Relaxed structures from a DFT study of Al(N(CH3)2)2 adsorbed on Al-terminated θ-CuAl2(001) precovered with 13.7 O per nm²

They can include metastable forms and reference structures, such as a clean host or a free molecule. Learned potentials proposed many of the starting structures, and made any amorphous part.

A slab (Al65C4Cu24H12N2O20), relaxed in rev-vdW-DF2 with the first 48 atoms held:
127
Lattice="12.0884 0 0 0 12.0884 0 0 0 25" pbc="T T F"
Al 3.979 0.957 6
Al 10.023 0.957 6
Al 0.957 2.065 6
Al 7.001 2.065 6
Al 5.088 3.979 6
Al 11.132 3.979 6
Al 2.065 5.088 6
Al 8.11 5.088 6
Al 3.979 7.001 6
Al 10.023 7.001 6
Al 0.957 8.11 6
Al 7.001 8.11 6
Al 5.088 10.023 6
Al 11.132 10.023 6
Al 2.065 11.132 6
Al 8.11 11.132 6
Cu 0 0 7.218
Cu 6.044 0 7.218
Cu 3.022 3.022 7.218
Cu 9.066 3.022 7.218
Cu 0 6.044 7.218
Cu 6.044 6.044 7.218
Cu 3.022 9.066 7.218
Cu 9.066 9.066 7.218
Al 2.065 0.957 8.435
Al 8.11 0.957 8.435
Al 5.088 2.065 8.435
Al 11.132 2.065 8.435
Al 0.957 3.979 8.435
Al 7.001 3.979 8.435
Al 3.979 5.088 8.435
Al 10.023 5.088 8.435
Al 2.065 7.001 8.435
Al 8.11 7.001 8.435
Al 5.088 8.11 8.435
Al 11.132 8.11 8.435
Al 0.957 10.023 8.435
Al 7.001 10.023 8.435
Al 3.979 11.132 8.435
Al 10.023 11.132 8.435
Cu 0 0 9.653
Cu 6.044 0 9.653
Cu 3.022 3.022 9.653
Cu 9.066 3.022 9.653
Cu 0 6.044 9.653
Cu 6.044 6.044 9.653
Cu 3.022 9.066 9.653
Cu 9.066 9.066 9.653
Al 6.92 2.083 10.808
Al 11.145 10.053 10.811
Al 8.017 11.107 10.819
Al 10.069 0.896 10.904
Al 3.993 0.991 10.885
Al 11.08 4.026 10.857
Al 2.066 5.048 10.878
Al 8.083 5.053 10.894
Al 6.995 8.091 10.901
Al 5.057 10.121 10.866
Al 2.035 11.101 10.856
Al 0.966 2.019 11.003
Al 5.034 4.133 10.985
Al 10.121 7.029 10.953
Al 0.994 8.051 10.965
Al 4.068 6.989 11.095
Cu 3.01 3.044 12.008
Cu 9.105 2.952 11.986
Cu 3.048 9.034 11.977
Cu 9.089 9.012 12.036
Cu 0.065 12.022 12.047
Cu 6.019 0.07 12.09
Cu 6.201 6.077 12.118
Cu 0.074 6.112 12.18
Al 10.764 4.176 13.67
Al 1.486 10.67 13.749
Al 10.76 10.703 13.732
Al 7.602 10.828 13.674
Al 4.68 10.854 13.746
Al 7.669 4.499 13.797
O 9.156 9.962 13.779
O 8.145 2.705 13.859
Al 1.856 4.059 13.945
O 0.276 4.894 13.862
Al 6.724 1.5 14.014
Al 6.331 7.96 14.006
O 3.14 9.81 14.062
Al 0.11 1.218 14.238
Al 3.167 7.947 14.189
O 0.063 9.647 14.218
O 6.152 9.791 14.183
Al 9.456 1.383 14.293
O 9.322 5.133 14.297
Al 4.856 5.453 14.274
O 10.851 2.547 14.431
O 8.036 0.29 14.477
O 3.277 4.837 14.537
Al 0.153 7.868 14.457
O 10.709 0.136 14.682
O 1.568 2.393 14.671
Al 9.296 6.868 14.694
O 4.753 7.288 14.65
O 6.318 4.74 14.828
O 4.072 0.023 14.893
O 7.755 7.516 14.857
O 1.336 12.018 14.936
O 1.734 7.492 14.967
O 10.798 7.395 15.217
Al 2.643 1.066 15.255
O 5.931 1.911 15.473
Al 5.081 0.682 16.299
H 4.011 3.453 16.634
N 3.395 1.448 16.974
H 5.919 9.351 17.138
H 4.298 10.084 17.082
N 5.889 11.472 17.236
H 7.906 10.799 17.314
C 3.491 2.865 17.401
H 7.678 0.471 17.485
C 5.299 10.181 17.535
H 2.488 3.295 17.56
C 7.245 11.581 17.742
H 2.616 11.685 17.707
C 2.746 0.638 18.036
H 1.753 1.046 18.288
H 4.054 2.937 18.346
H 5.189 10.011 18.627
H 7.285 11.471 18.846
H 3.365 0.635 18.948

A slab (Al65C4Cu24H12N2O20), relaxed in rev-vdW-DF2 with the first 48 atoms held:
127
Lattice="12.0884 0 0 0 12.0884 0 0 0 25" pbc="T T F"
Al 3.979 0.957 6
Al 10.023 0.957 6
Al 0.957 2.065 6
Al 7.001 2.065 6
Al 5.088 3.979 6
Al 11.132 3.979 6
Al 2.065 5.088 6
Al 8.11 5.088 6
Al 3.979 7.001 6
Al 10.023 7.001 6
Al 0.957 8.11 6
Al 7.001 8.11 6
Al 5.088 10.023 6
Al 11.132 10.023 6
Al 2.065 11.132 6
Al 8.11 11.132 6
Cu 0 0 7.218
Cu 6.044 0 7.218
Cu 3.022 3.022 7.218
Cu 9.066 3.022 7.218
Cu 0 6.044 7.218
Cu 6.044 6.044 7.218
Cu 3.022 9.066 7.218
Cu 9.066 9.066 7.218
Al 2.065 0.957 8.435
Al 8.11 0.957 8.435
Al 5.088 2.065 8.435
Al 11.132 2.065 8.435
Al 0.957 3.979 8.435
Al 7.001 3.979 8.435
Al 3.979 5.088 8.435
Al 10.023 5.088 8.435
Al 2.065 7.001 8.435
Al 8.11 7.001 8.435
Al 5.088 8.11 8.435
Al 11.132 8.11 8.435
Al 0.957 10.023 8.435
Al 7.001 10.023 8.435
Al 3.979 11.132 8.435
Al 10.023 11.132 8.435
Cu 0 0 9.653
Cu 6.044 0 9.653
Cu 3.022 3.022 9.653
Cu 9.066 3.022 9.653
Cu 0 6.044 9.653
Cu 6.044 6.044 9.653
Cu 3.022 9.066 9.653
Cu 9.066 9.066 9.653
Al 4.037 1.024 10.845
Al 1.006 2.053 10.839
Al 5.072 3.982 10.786
Al 11.133 3.973 10.806
Al 10.107 6.978 10.829
Al 5.04 9.962 10.811
Al 11.133 10.071 10.767
Al 10.181 1.03 10.906
Al 6.986 2.031 10.913
Al 2.044 5.107 10.861
Al 8.112 5.113 10.902
Al 3.994 7.064 10.86
Al 0.932 8.051 10.935
Al 2.124 11.12 10.87
Al 8.194 11.164 10.926
Al 7.077 8.074 11.025
Cu 3.08 3.153 11.956
Cu 8.858 3.012 12.089
Cu 0.001 5.912 12.094
Cu 6.121 5.932 12.085
Cu 2.896 9.047 12.07
Cu 9.122 9.016 12.071
Cu 6.17 12.013 12.06
Cu 0.197 0.075 12.171
Al 1.875 1.803 13.444
Al 10.99 1.766 13.585
Al 4.143 10.424 13.647
O 5.002 11.991 13.665
O 9.856 3.107 13.807
Al 3.93 4.463 13.77
O 4.981 5.937 13.767
Al 11.116 7.386 13.797
O 10.176 8.909 13.847
Al 8.048 0.277 13.872
Al 7.84 6.217 13.883
Al 7.27 9.218 13.868
O 12.05 10.843 13.919
Al 1.363 9.751 13.953
Al 10.257 10.675 14.004
Al 6.975 3.23 14.056
O 9.61 6.344 14.128
O 5.47 9.316 14.131
O 9.875 0.394 14.166
O 0.444 2.632 14.177
Al 0.568 4.482 14.178
O 5.165 3.213 14.438
O 8.236 10.637 14.434
O 2.266 5.204 14.507
Al 2.234 7.019 14.544
O 0.746 8.048 14.549
Al 5.149 7.552 14.554
O 3.004 1.377 14.73
Al 4.964 1.367 14.701
O 6.998 1.512 14.653
Al 9.83 4.642 14.684
O 7.019 7.564 14.723
O 7.921 4.595 14.786
O 2.757 10.618 14.856
O 11.421 4.87 15.356
O 3.612 7.632 15.359
Al 2.809 0.015 15.878
H 5.688 10.795 16.148
N 4.641 0.531 16.463
C 5.583 11.575 16.913
N 1.442 0.074 17.035
H 1.384 2.186 17.133
H 1.164 10.066 17.1
H 11.738 11.014 17.082
H 6.581 12.004 17.107
H 11.881 1.405 17.199
H 3.853 2.371 17.211
C 0.851 1.306 17.522
C 4.521 1.558 17.531
C 0.697 10.995 17.462
H 5.51 1.993 17.758
H 5.224 11.103 17.845
H 4.112 1.119 18.457
H 0.858 1.364 18.63
H 0.632 10.926 18.566

A slab (Al65C4Cu24H12N2O20), relaxed in rev-vdW-DF2 with the first 48 atoms held:
127
Lattice="12.0884 0 0 0 12.0884 0 0 0 25" pbc="T T F"
Al 3.979 0.957 6
Al 10.023 0.957 6
Al 0.957 2.065 6
Al 7.001 2.065 6
Al 5.088 3.979 6
Al 11.132 3.979 6
Al 2.065 5.088 6
Al 8.11 5.088 6
Al 3.979 7.001 6
Al 10.023 7.001 6
Al 0.957 8.11 6
Al 7.001 8.11 6
Al 5.088 10.023 6
Al 11.132 10.023 6
Al 2.065 11.132 6
Al 8.11 11.132 6
Cu 0 0 7.218
Cu 6.044 0 7.218
Cu 3.022 3.022 7.218
Cu 9.066 3.022 7.218
Cu 0 6.044 7.218
Cu 6.044 6.044 7.218
Cu 3.022 9.066 7.218
Cu 9.066 9.066 7.218
Al 2.065 0.957 8.435
Al 8.11 0.957 8.435
Al 5.088 2.065 8.435
Al 11.132 2.065 8.435
Al 0.957 3.979 8.435
Al 7.001 3.979 8.435
Al 3.979 5.088 8.435
Al 10.023 5.088 8.435
Al 2.065 7.001 8.435
Al 8.11 7.001 8.435
Al 5.088 8.11 8.435
Al 11.132 8.11 8.435
Al 0.957 10.023 8.435
Al 7.001 10.023 8.435
Al 3.979 11.132 8.435
Al 10.023 11.132 8.435
Cu 0 0 9.653
Cu 6.044 0 9.653
Cu 3.022 3.022 9.653
Cu 9.066 3.022 9.653
Cu 0 6.044 9.653
Cu 6.044 6.044 9.653
Cu 3.022 9.066 9.653
Cu 9.066 9.066 9.653
Al 5.054 10.041 10.74
Al 9.971 0.918 10.849
Al 6.908 1.996 10.85
Al 11.052 4.031 10.828
Al 2.122 5.072 10.836
Al 0.899 8.155 10.78
Al 8.072 11.047 10.823
Al 0.982 2.092 10.901
Al 8.008 5.03 10.888
Al 4.062 7.047 10.892
Al 10.034 6.992 10.915
Al 7.054 8.085 10.919
Al 11.102 10.14 10.885
Al 2.028 11.203 10.882
Al 4.046 1.04 10.997
Al 5.058 4.099 10.996
Cu 12.012 0.11 12
Cu 9.026 2.951 11.979
Cu 0.093 6.165 12.024
Cu 2.75 9.21 12.048
Cu 6.08 11.895 12.048
Cu 3.048 3.059 12.121
Cu 9.214 8.938 12.141
Cu 6.154 6.127 12.163
Al 10.771 4.369 13.546
O 3.87 8.594 13.533
Al 4.775 10.164 13.528
Al 6.634 1.443 13.803
Al 1.83 4.465 13.799
Al 7.658 4.544 13.843
O 0.22 5.234 13.767
O 9.356 10.145 13.801
Al 7.703 10.826 13.755
Al 1.925 10.992 13.807
Al 10.955 10.952 13.819
O 8.064 2.723 13.872
O 1.622 0.597 14.248
O 9.334 5.271 14.151
Al 5.008 5.414 14.236
O 6.373 9.632 14.233
Al 9.431 1.497 14.316
Al 0.128 1.655 14.276
O 3.175 5.573 14.343
Al 9.484 7.088 14.278
Al 6.434 7.811 14.305
Al 2.903 1.935 14.431
O 10.757 2.782 14.361
O 7.988 0.37 14.534
O 0.396 10.119 14.487
O 5.069 1.396 14.623
O 1.379 2.985 14.738
Al 3.348 7.381 14.727
O 3.619 11.031 14.65
O 10.835 0.405 14.77
O 6.228 4.354 14.834
O 7.972 7.471 14.944
O 10.961 7.675 14.91
Al 0.389 8.392 14.9
O 5.065 7.019 15.182
O 1.888 7.87 15.472
Al 4.483 0.134 15.752
N 3.209 1.442 16.348
H 4.724 2.944 16.507
H 1.593 0.096 16.699
H 4.643 9.527 16.848
N 5.588 11.416 16.905
C 2.053 0.99 17.142
C 3.86 2.565 17.073
H 6.404 9.46 17.125
H 6.728 1.079 17.238
H 1.287 1.783 17.21
H 3.138 3.389 17.216
C 5.483 10.037 17.345
H 7.65 11.65 17.382
C 6.664 0.033 17.578
H 4.205 2.241 18.07
H 2.373 0.741 18.168
H 5.31 9.97 18.438
H 6.522 0.046 18.678

A slab (Al65C4Cu24H12N2O20), relaxed in rev-vdW-DF2 with the first 48 atoms held:
127
Lattice="12.0884 0 0 0 12.0884 0 0 0 25" pbc="T T F"
Al 3.979 0.957 6
Al 10.023 0.957 6
Al 0.957 2.065 6
Al 7.001 2.065 6
Al 5.088 3.979 6
Al 11.132 3.979 6
Al 2.065 5.088 6
Al 8.11 5.088 6
Al 3.979 7.001 6
Al 10.023 7.001 6
Al 0.957 8.11 6
Al 7.001 8.11 6
Al 5.088 10.023 6
Al 11.132 10.023 6
Al 2.065 11.132 6
Al 8.11 11.132 6
Cu 0 0 7.218
Cu 6.044 0 7.218
Cu 3.022 3.022 7.218
Cu 9.066 3.022 7.218
Cu 0 6.044 7.218
Cu 6.044 6.044 7.218
Cu 3.022 9.066 7.218
Cu 9.066 9.066 7.218
Al 2.065 0.957 8.435
Al 8.11 0.957 8.435
Al 5.088 2.065 8.435
Al 11.132 2.065 8.435
Al 0.957 3.979 8.435
Al 7.001 3.979 8.435
Al 3.979 5.088 8.435
Al 10.023 5.088 8.435
Al 2.065 7.001 8.435
Al 8.11 7.001 8.435
Al 5.088 8.11 8.435
Al 11.132 8.11 8.435
Al 0.957 10.023 8.435
Al 7.001 10.023 8.435
Al 3.979 11.132 8.435
Al 10.023 11.132 8.435
Cu 0 0 9.653
Cu 6.044 0 9.653
Cu 3.022 3.022 9.653
Cu 9.066 3.022 9.653
Cu 0 6.044 9.653
Cu 6.044 6.044 9.653
Cu 3.022 9.066 9.653
Cu 9.066 9.066 9.653
Al 11.102 3.95 10.704
Al 0.957 2.111 10.772
Al 2.066 5.132 10.792
Al 10.074 7.013 10.814
Al 4.996 9.992 10.839
Al 11.135 10.104 10.838
Al 3.996 1.03 10.866
Al 10.154 0.95 10.869
Al 6.98 2.082 10.92
Al 4.996 4.016 10.85
Al 8.145 5.082 10.896
Al 4.008 7.082 10.884
Al 8.159 11.139 10.941
Al 0.914 8.08 10.951
Al 7.022 8.13 10.984
Al 2.11 11.074 10.969
Cu 8.999 2.924 12.038
Cu 2.929 3.158 12.011
Cu 6.163 6.02 12.046
Cu 12.014 5.966 11.998
Cu 0.211 0.102 12.076
Cu 9.015 8.99 12.089
Cu 6.193 12.003 12.068
Cu 2.887 8.991 12.166
Al 1.912 1.467 13.427
Al 11.166 1.594 13.678
Al 1.22 4.099 13.669
Al 4.176 4.482 13.671
Al 11.212 7.503 13.739
O 10.289 9.018 13.665
Al 4.201 10.372 13.719
O 5.085 11.929 13.691
O 10.029 2.946 13.788
O 5.252 5.923 13.825
Al 8.161 0.174 13.901
Al 7.121 3.15 13.876
O 11.841 5.097 13.88
Al 7.967 6.322 13.875
Al 10.064 4.677 14.002
Al 7.363 9.235 13.969
O 9.965 0.316 14.229
O 9.759 6.449 14.216
O 5.564 9.296 14.179
O 0.601 2.475 14.278
O 5.314 3.171 14.323
O 2.53 5.225 14.312
Al 2.402 7.055 14.308
Al 1.351 9.781 14.3
O 8.107 4.585 14.395
Al 10.359 10.629 14.395
O 0.807 7.934 14.507
O 7.123 1.47 14.584
Al 5.281 7.539 14.623
O 8.349 10.588 14.647
O 3.127 1.3 14.72
Al 5.088 1.341 14.668
O 7.144 7.581 14.829
O 12.04 10.644 14.867
O 2.882 10.587 15.002
O 3.695 7.601 15.315
Al 2.998 0.027 15.978
H 5.885 10.85 16.203
N 4.84 0.593 16.466
C 5.799 11.663 16.936
H 6.801 0.012 17.084
H 1.536 2.223 17.138
H 4.054 2.456 17.152
N 1.795 0.132 17.298
H 0.038 1.318 17.449
C 4.741 1.665 17.489
H 1.74 10.136 17.639
C 1.125 1.357 17.681
H 5.731 2.119 17.665
H 0.148 10.933 17.692
C 1.221 11.058 17.946
H 5.466 11.232 17.897
H 4.36 1.265 18.444
H 1.215 1.56 18.768
H 1.297 11.128 19.051

A slab (Al65C4Cu24H12N2O20), relaxed in rev-vdW-DF2 with the first 48 atoms held:
127
Lattice="12.0884 0 0 0 12.0884 0 0 0 25" pbc="T T F"
Al 3.979 0.957 6
Al 10.023 0.957 6
Al 0.957 2.065 6
Al 7.001 2.065 6
Al 5.088 3.979 6
Al 11.132 3.979 6
Al 2.065 5.088 6
Al 8.11 5.088 6
Al 3.979 7.001 6
Al 10.023 7.001 6
Al 0.957 8.11 6
Al 7.001 8.11 6
Al 5.088 10.023 6
Al 11.132 10.023 6
Al 2.065 11.132 6
Al 8.11 11.132 6
Cu 0 0 7.218
Cu 6.044 0 7.218
Cu 3.022 3.022 7.218
Cu 9.066 3.022 7.218
Cu 0 6.044 7.218
Cu 6.044 6.044 7.218
Cu 3.022 9.066 7.218
Cu 9.066 9.066 7.218
Al 2.065 0.957 8.435
Al 8.11 0.957 8.435
Al 5.088 2.065 8.435
Al 11.132 2.065 8.435
Al 0.957 3.979 8.435
Al 7.001 3.979 8.435
Al 3.979 5.088 8.435
Al 10.023 5.088 8.435
Al 2.065 7.001 8.435
Al 8.11 7.001 8.435
Al 5.088 8.11 8.435
Al 11.132 8.11 8.435
Al 0.957 10.023 8.435
Al 7.001 10.023 8.435
Al 3.979 11.132 8.435
Al 10.023 11.132 8.435
Cu 0 0 9.653
Cu 6.044 0 9.653
Cu 3.022 3.022 9.653
Cu 9.066 3.022 9.653
Cu 0 6.044 9.653
Cu 6.044 6.044 9.653
Cu 3.022 9.066 9.653
Cu 9.066 9.066 9.653
Al 2.379 5.27 10.614
Al 6.89 2.067 10.799
Al 11.005 10.19 10.848
Al 8.03 11.084 10.803
Al 9.988 0.987 10.861
Al 10.775 4.18 10.937
Al 8.197 5.193 10.858
Al 7.026 8.118 10.872
Al 5.057 10.097 10.852
Al 4.025 1.052 10.976
Al 5.094 4.173 11.046
Al 1.986 11.13 11.007
Al 1.06 1.91 11.109
Al 4.229 7.233 11.204
Al 1.322 7.723 11.189
Al 10.569 7.114 11.31
Cu 3.007 3.218 12.023
Cu 0.759 4.211 12.046
Cu 9.065 8.993 12.041
Cu 3.093 9.244 12.049
Cu 11.969 0.004 12.066
Cu 8.821 2.893 12.145
Cu 6.292 6.138 12.112
Cu 6.067 12.027 12.057
O 12.058 7.489 12.398
Al 7.097 1.571 13.607
Al 7.808 4.545 13.645
Al 7.728 10.798 13.7
Al 9.916 1.095 13.769
Al 10.862 4.013 13.831
O 9.258 9.868 13.835
Al 10.934 10.454 13.822
Al 4.775 10.613 13.821
Al 1.833 10.348 14.008
Al 6.514 7.848 14.12
O 8.347 0.353 14.188
O 0.358 4.716 14.161
Al 0.275 7.663 14.206
Al 3.364 7.932 14.216
O 6.332 9.68 14.198
Al 1.953 3.969 14.268
Al 4.995 5.336 14.298
O 0.277 9.506 14.299
Al 0.364 1.075 14.365
O 9.437 5.023 14.401
O 11.039 2.349 14.452
O 1.881 7.217 14.624
O 3.506 4.571 14.671
O 4.904 7.148 14.672
O 3.412 9.674 14.72
O 11.002 12.008 14.685
O 4.382 0.018 14.77
O 1.77 2.253 14.848
O 6.54 4.767 14.78
Al 9.417 6.732 14.905
O 1.634 11.89 14.905
O 6.281 2.019 15.05
O 7.9 7.436 15.048
O 10.962 7.31 15.127
Al 2.938 0.946 15.277
Al 5.544 0.78 15.973
H 4.203 3.458 16.646
N 6.582 11.653 16.815
H 8.22 0.894 16.931
N 3.883 1.376 16.895
H 5.167 10.078 16.908
H 8.665 11.261 17.026
H 6.859 9.565 17.072
C 6.141 10.368 17.332
C 7.901 12.006 17.324
C 3.89 2.757 17.427
H 3.423 11.488 17.579
H 2.886 3.047 17.783
C 3.489 0.426 17.97
H 4.588 2.829 18.278
H 2.507 0.701 18.39
H 6.043 10.371 18.438
H 7.913 12.059 18.433
H 4.231 0.433 18.785

A slab (Al64Cu24O20), relaxed in rev-vdW-DF2 with the first 48 atoms held:
108
Lattice="12.0884 0 0 0 12.0884 0 0 0 25" pbc="T T F"
Al 3.979 0.957 6
Al 10.023 0.957 6
Al 0.957 2.065 6
Al 7.001 2.065 6
Al 5.088 3.979 6
Al 11.132 3.979 6
Al 2.065 5.088 6
Al 8.11 5.088 6
Al 3.979 7.001 6
Al 10.023 7.001 6
Al 0.957 8.11 6
Al 7.001 8.11 6
Al 5.088 10.023 6
Al 11.132 10.023 6
Al 2.065 11.132 6
Al 8.11 11.132 6
Cu 0 0 7.218
Cu 6.044 0 7.218
Cu 3.022 3.022 7.218
Cu 9.066 3.022 7.218
Cu 0 6.044 7.218
Cu 6.044 6.044 7.218
Cu 3.022 9.066 7.218
Cu 9.066 9.066 7.218
Al 2.065 0.957 8.435
Al 8.11 0.957 8.435
Al 5.088 2.065 8.435
Al 11.132 2.065 8.435
Al 0.957 3.979 8.435
Al 7.001 3.979 8.435
Al 3.979 5.088 8.435
Al 10.023 5.088 8.435
Al 2.065 7.001 8.435
Al 8.11 7.001 8.435
Al 5.088 8.11 8.435
Al 11.132 8.11 8.435
Al 0.957 10.023 8.435
Al 7.001 10.023 8.435
Al 3.979 11.132 8.435
Al 10.023 11.132 8.435
Cu 0 0 9.653
Cu 6.044 0 9.653
Cu 3.022 3.022 9.653
Cu 9.066 3.022 9.653
Cu 0 6.044 9.653
Cu 6.044 6.044 9.653
Cu 3.022 9.066 9.653
Cu 9.066 9.066 9.653
Al 11.149 10.01 10.713
Al 3.981 0.972 10.808
Al 5.056 4.001 10.798
Al 11.164 3.967 10.799
Al 3.974 7.039 10.842
Al 10.126 7.021 10.844
Al 10.13 1.036 10.882
Al 6.999 2.078 10.903
Al 2.028 5.05 10.907
Al 8.143 5.141 10.885
Al 7.016 8.153 10.934
Al 4.962 10.038 10.894
Al 2.06 11.045 10.918
Al 8.166 11.175 10.892
Al 1.042 1.994 10.978
Al 0.964 8.034 10.958
Cu 6.163 0.017 12.049
Cu 3.095 3.064 12.011
Cu 0.011 0.002 12.105
Cu 8.876 3.055 12.093
Cu 12.078 5.947 12.085
Cu 6.211 6.013 12.074
Cu 2.925 8.979 12.103
Cu 9.034 9.058 12.053
Al 11.081 1.887 13.579
O 4.985 6.192 13.633
O 5.097 0.142 13.717
O 10.01 3.292 13.723
Al 3.974 4.695 13.662
Al 11.132 7.607 13.721
O 10.117 9.097 13.769
Al 7.235 9.446 13.838
Al 4.139 10.722 13.752
Al 8.032 0.534 13.854
Al 2.221 1.954 13.926
Al 7.928 6.431 13.893
Al 1.255 9.951 13.908
O 11.928 11.032 13.864
Al 7.122 3.488 13.956
Al 10.142 10.862 13.99
O 5.449 9.546 14.129
O 9.857 0.606 14.154
O 0.582 2.64 14.243
O 5.33 3.555 14.214
Al 0.666 4.559 14.151
O 9.702 6.542 14.152
Al 2.253 7.249 14.304
O 2.323 5.389 14.355
O 0.689 8.23 14.446
O 8.219 10.867 14.388
Al 5.075 1.745 14.505
Al 5.129 7.769 14.499
O 2.602 10.847 14.537
Al 9.948 4.815 14.639
O 7.001 1.777 14.665
O 7.019 7.772 14.651
O 8.057 4.795 14.766
O 3.442 1.809 15.124
O 11.533 4.966 15.321
O 3.579 7.8 15.26
